Relaxed structures: Pnma Co2Si(100) on C2/c SrSiO3(11-1)

3 cells of Co2Si(100) on 1 of SrSiO3(11-1), with [001] along [1-10]; the film is strained by +1.8% and −0.4% in the plane and −0.2% along its normal. The learned potential PET-MAD placed the film on the substrate, for up to three pairs of terminations. DFT then relaxed up to 6 Å on each side of the interface, with the rest of the substrate held and the rest of the film rigid, and the same atoms of each slab alone.

The strained slab of Pnma Co2Si(100) alone (60 Co and 30 Si atoms), relaxed in r2SCAN+rVV10:
90
Lattice="7.1017 0 0 -0.0818 10.9422 0 0 0 24" pbc="T T F"
Co 3.379 1.552 6.547
Co 3.351 5.199 6.547
Co 3.324 8.847 6.547
Si 1.136 1.553 6.632
Si 1.107 5.2 6.632
Si 1.081 8.848 6.632
Si 4.564 3.379 7.07
Si 4.537 7.026 7.07
Si 4.509 10.673 7.071
Co 6.948 3.375 7.248
Co 6.921 7.023 7.249
Co 6.894 10.67 7.248
Co 2.193 3.375 7.747
Co 2.166 7.022 7.746
Co 2.139 10.67 7.746
Co 5.47 1.556 8.086
Co 5.443 5.203 8.085
Co 5.416 8.85 8.086
Si 3.136 1.553 8.847
Si 3.108 5.201 8.847
Si 3.081 8.848 8.847
Co 0.765 1.555 8.855
Co 0.738 5.202 8.855
Co 0.711 8.85 8.855
Si 6.633 3.376 9.445
Si 6.606 7.023 9.445
Si 6.578 10.671 9.445
Co 4.301 3.379 9.493
Co 4.274 7.026 9.493
Co 4.247 10.674 9.493
Co 1.857 3.381 10.142
Co 1.829 7.028 10.142
Co 1.802 10.676 10.142
Co 5.839 1.549 10.525
Co 5.812 5.196 10.525
Co 5.785 8.844 10.525
Co 3.392 1.554 11.137
Co 3.365 5.201 11.138
Co 3.338 8.848 11.137
Si 1.07 1.554 11.3
Si 1.042 5.201 11.3
Si 1.015 8.848 11.3
Si 4.599 3.382 11.776
Si 4.572 7.029 11.776
Si 4.545 10.676 11.776
Co 6.941 3.372 11.898
Co 6.914 7.019 11.898
Co 6.887 10.667 11.898
Co 2.287 3.375 12.538
Co 2.26 7.022 12.538
Co 2.233 10.67 12.538
Co 5.393 1.559 12.895
Co 5.366 5.207 12.895
Co 5.338 8.854 12.895
Co 0.768 1.558 13.543
Co 0.741 5.205 13.543
Co 0.713 8.853 13.543
Si 3.09 1.553 13.69
Si 3.063 5.2 13.69
Si 3.036 8.848 13.69
Si 6.628 3.378 14.115
Si 6.601 7.025 14.115
Si 6.574 10.673 14.115
Co 4.286 3.381 14.313
Co 4.259 7.028 14.313
Co 4.232 10.675 14.313
Co 1.831 3.383 14.941
Co 1.803 7.03 14.941
Co 1.776 10.678 14.941
Co 5.836 1.551 15.227
Co 5.809 5.198 15.227
Co 5.782 8.845 15.227
Co 3.43 1.551 15.945
Co 3.403 5.199 15.945
Co 3.376 8.846 15.945
Si 1.127 1.556 16.435
Co 6.908 3.378 16.432
Si 1.1 5.203 16.435
Co 6.881 7.026 16.432
Si 1.073 8.851 16.435
Co 6.854 10.673 16.432
Si 4.555 3.378 16.672
Si 4.528 7.025 16.672
Si 4.501 10.673 16.672
Co 2.271 3.378 17.205
Co 2.243 7.026 17.205
Co 2.216 10.673 17.205
Co 5.74 1.556 17.455
Co 5.712 5.203 17.455
Co 5.685 8.851 17.455
